Relaxed point defects in Zn4Te3Se (P-43m)

Each is one defect in a periodic cell, named by the atoms that it adds and removes. Nearby atoms may have rearranged, and its site needn't be the most stable one. Unless it was free, the lattice is the bulk crystal's, which may come from another functional.

One interstitial Ag atom (AgSe8Te24Zn32), relaxed in r2SCAN+rVV10 with the lattice free:
65
Lattice="11.994 0 0 0 11.994 0 11.994 11.994 11.994" pbc="T T T"
Se 6.022 0.008 0.005
Te 9.013 3.014 0.01
Se 0.01 6.02 0.005
Te 3.016 9.011 0.01
Te 9.013 9.011 0.01
Zn 1.4 1.398 1.395
Zn 7.472 1.431 1.428
Zn 4.632 4.63 1.395
Zn 10.554 4.597 1.428
Zn 1.434 7.47 1.428
Zn 4.599 10.552 1.428
Zn 7.469 7.467 1.46
Zn 10.558 10.555 1.46
Ag 3.016 3.014 3.011
Te 6.057 3.014 3.011
Te 11.969 3.014 3.011
Te 9.013 6.015 3.011
Te 3.016 6.055 3.011
Te 6.018 9.011 3.011
Te 12.009 9.011 3.011
Te 3.016 11.967 3.011
Te 9.013 12.006 3.011
Zn 7.472 4.597 4.594
Zn 13.394 4.63 4.627
Zn 4.599 7.47 4.594
Zn 10.558 7.467 4.563
Zn 7.469 10.555 4.563
Zn 13.428 10.552 4.594
Zn 4.632 13.392 4.627
Zn 10.554 13.425 4.594
Se 6.022 6.02 6.017
Se 11.984 6.04 6.037
Te 9.013 9.011 6.012
Te 15.01 9.011 6.013
Se 6.042 11.982 6.037
Se 12.004 12.002 6.017
Te 9.013 15.008 6.013
Te 15.01 15.008 6.052
Zn 7.464 7.461 7.458
Zn 13.459 7.467 7.464
Zn 10.563 10.561 7.458
Zn 16.562 10.555 7.464
Zn 13.428 13.425 7.467
Zn 7.469 13.456 7.464
Zn 10.558 16.559 7.464
Zn 16.593 16.591 7.467
Te 12.009 9.011 9.008
Te 18.012 9.011 9.008
Te 9.013 12.007 9.008
Te 15.01 12.006 9.008
Te 12.009 15.008 9.008
Te 18.012 15.008 9.008
Te 9.013 18.009 9.008
Te 15.01 18.009 9.008
Zn 16.593 13.425 10.549
Zn 13.428 16.591 10.549
Zn 13.459 10.555 10.552
Zn 19.458 10.561 10.558
Zn 10.558 13.456 10.552
Zn 19.463 16.559 10.552
Zn 10.563 19.455 10.558
Zn 16.562 19.461 10.552
Se 11.984 11.982 11.979
Te 15.01 15.008 11.964
Se 18.036 18.034 11.979

One interstitial F atom (FSe8Te24Zn32), relaxed in r2SCAN+rVV10 with the lattice free:
65
Lattice="-11.963 0.0001 -0.0002 0.0002 -0.0002 11.9225 11.9631 11.9628 11.9225" pbc="T T T"
Zn -4.713 1.323 1.604
Te -9.121 0.035 2.975
F -6.001 0.035 2.975
Te -2.882 0.035 2.976
Zn -7.289 1.323 4.347
Zn -1.41 1.488 4.545
Zn 1.439 4.558 4.554
Te -8.937 2.971 5.894
Se -6.001 0.035 6.039
Se -0.019 0.035 5.993
Te -3.011 3.025 5.954
Zn -4.556 1.48 7.416
Zn 1.448 1.502 7.372
Zn 4.495 4.549 7.372
Zn -1.457 4.579 7.392
Te -9.008 0.035 8.937
Te -2.993 0.035 8.937
Te -6.001 3.043 8.937
Te -0.019 3.025 8.937
Te -3.011 6.016 8.937
Te 2.972 6.016 8.937
Zn -7.446 1.48 10.457
Zn -1.487 1.502 10.502
Zn -4.534 4.549 10.502
Zn 1.418 4.579 10.482
Zn -1.457 7.454 10.482
Zn 4.495 7.484 10.502
Zn 1.448 10.531 10.502
Se -6.001 0.035 11.834
Se -0.019 0.035 11.881
Te 2.972 3.025 11.919
Se -0.019 6.016 11.913
Se 5.962 6.016 11.881
Te 8.952 9.008 11.919
Te -3.064 2.971 11.98
Te 3.026 9.061 11.98
Zn 1.371 1.488 13.329
Zn -1.478 4.558 13.319
Zn 4.509 4.626 13.329
Zn -4.548 7.407 13.329
Zn 1.439 7.475 13.319
Zn -1.41 10.545 13.329
Zn 4.674 10.71 13.526
Te -0.019 3.056 14.898
Te -6.001 3.155 14.898
Te -2.98 6.016 14.898
Te 2.941 6.016 14.898
Te 5.962 8.879 14.898
Te -0.019 8.977 14.898
Zn 7.252 10.708 16.271
Zn -4.548 4.626 16.467
Zn 4.509 7.407 16.467
Zn -1.477 7.474 16.476
Zn 1.371 10.545 16.467
Te 8.899 9.061 17.817
Se -0.019 6.016 17.883
Se 5.962 6.016 17.915
Te 2.972 9.008 17.877
Zn 1.418 7.454 19.314
Zn 7.429 7.483 19.294
Zn 10.476 10.531 19.294
Zn 4.517 10.553 19.338
Te -0.019 9.008 20.859
Te 5.962 8.99 20.859
Zn 7.407 10.553 22.38

One interstitial H atom (HSe8Te24Zn32), relaxed in r2SCAN+rVV10 with the lattice free:
65
Lattice="11.9974 0.0162 0.0162 0.0163 11.9974 0.0162 12.0299 12.0299 12.0299" pbc="T T T"
Te 9.002 3.023 0.017
Te 3.025 8.999 0.017
H 0.663 0.661 0.649
Zn 7.442 1.46 1.449
Zn 10.563 4.605 1.427
Zn 1.463 7.439 1.449
Zn 4.608 10.56 1.427
Zn 4.609 4.607 1.45
Zn 7.444 7.441 1.461
Zn 10.458 10.456 1.529
Zn 1.857 1.854 1.843
Te 6.015 3.019 3.008
Te 3.022 6.013 3.008
Te 9.016 6.017 3.012
Te 6.02 9.014 3.012
Te 12.029 9.015 3.027
Te 9.018 12.026 3.027
Te 11.97 3.085 3.073
Te 3.087 11.968 3.073
Zn 7.457 4.578 4.566
Zn 13.462 4.623 4.611
Zn 4.58 7.454 4.566
Zn 10.569 7.459 4.571
Zn 7.461 10.566 4.571
Zn 13.439 10.577 4.61
Zn 10.579 13.436 4.61
Zn 4.625 13.459 4.611
Se 6.018 6.016 6.004
Se 12.009 6.037 6.026
Te 9.015 9.013 6.007
Te 15.023 9.03 6.022
Se 6.04 12.007 6.026
Se 12.028 12.025 6.038
Te 9.032 15.021 6.022
Te 15.035 15.033 6.033
Zn 7.457 7.454 7.443
Zn 13.473 7.457 7.446
Zn 10.572 10.57 7.437
Zn 7.46 13.47 7.446
Zn 16.582 10.583 7.463
Zn 13.477 13.474 7.46
Zn 10.585 16.58 7.463
Zn 16.594 16.591 7.475
Te 12.002 8.992 8.981
Te 18.018 9.029 9.018
Te 8.995 12 8.981
Te 15.039 12.042 9.02
Te 12.045 15.036 9.02
Te 18.033 15.037 9.034
Te 9.032 18.016 9.018
Te 15.039 18.031 9.034
Zn 13.541 10.472 10.46
Zn 10.474 13.538 10.46
Zn 19.449 10.586 10.574
Zn 16.621 13.452 10.581
Zn 13.455 16.619 10.581
Zn 19.475 16.596 10.587
Zn 10.589 19.446 10.574
Zn 16.599 19.472 10.587
Se 11.817 11.815 11.803
Se 18.05 12.042 12.03
Te 15.101 15.098 11.989
Se 12.044 18.047 12.03
Se 18.054 18.051 12.028
Te 21.008 21.006 12.02

One interstitial C atom (CSe8Te24Zn32, net moment 2 μB), relaxed in r2SCAN+rVV10 with the lattice free:
65
Lattice="0 11.9249 -0.0271 0 -0.0271 11.925 12.1013 11.8979 11.8979" pbc="T T T"
Zn 1.438 1.467 1.464
Te 0.021 8.916 2.961
Te 0.104 3.079 3.076
Zn 1.48 10.474 4.511
Zn 1.722 4.633 4.63
C 0.963 5.94 5.938
Te 3.128 8.975 5.896
Se 0.015 11.902 5.924
Se 6.037 11.903 5.924
Te 3.128 14.83 5.951
Zn 1.724 7.248 7.245
Zn 1.481 13.331 7.337
Zn 7.476 7.378 7.375
Zn 4.618 10.493 7.386
Zn 7.499 13.253 7.38
Zn 4.668 16.384 7.391
Te 0.105 8.801 8.798
Te 0.021 2.964 8.914
Te 6.056 8.94 8.938
Te 3.017 11.896 8.916
Te 6.102 14.831 8.943
Te 3.128 5.899 8.972
Te 8.977 17.886 8.988
Zn 1.438 10.414 10.412
Zn 1.48 4.513 10.471
Zn 4.618 7.389 10.49
Zn 7.551 10.466 10.463
Zn 4.596 13.313 10.462
Zn 7.498 16.394 10.524
Te 9.135 20.837 11.843
Se 0.015 5.927 11.9
Se 6.037 5.927 11.9
Te 3.017 8.919 11.893
Se 0.032 11.889 11.886
Se 6.074 11.889 11.886
Te 3.016 14.858 11.88
Te 9.135 14.865 11.902
Zn 1.481 7.34 13.328
Zn 7.499 7.383 13.25
Zn 4.596 10.465 13.31
Zn 7.551 13.312 13.309
Zn 4.618 16.389 13.282
Zn 10.691 22.381 13.292
Zn 10.711 16.402 13.353
Te 3.128 5.954 14.827
Te 6.102 8.946 14.828
Te 6.057 14.838 14.835
Te 8.981 17.817 14.76
Te 3.016 11.882 14.855
Te 9.135 11.905 14.862
Zn 10.332 19.492 16.184
Zn 4.668 7.394 16.381
Zn 7.498 10.527 16.391
Zn 4.618 13.285 16.386
Zn 10.711 13.356 16.399
Zn 7.476 16.402 16.399
Te 8.981 14.763 17.814
Se 6.052 17.838 17.835
Se 11.239 17.84 17.837
Te 8.977 8.991 17.883
Zn 10.711 22.319 19.27
Zn 10.332 16.186 19.489
Te 9.135 11.846 20.834
Zn 10.711 19.273 22.317
Zn 10.691 13.295 22.378
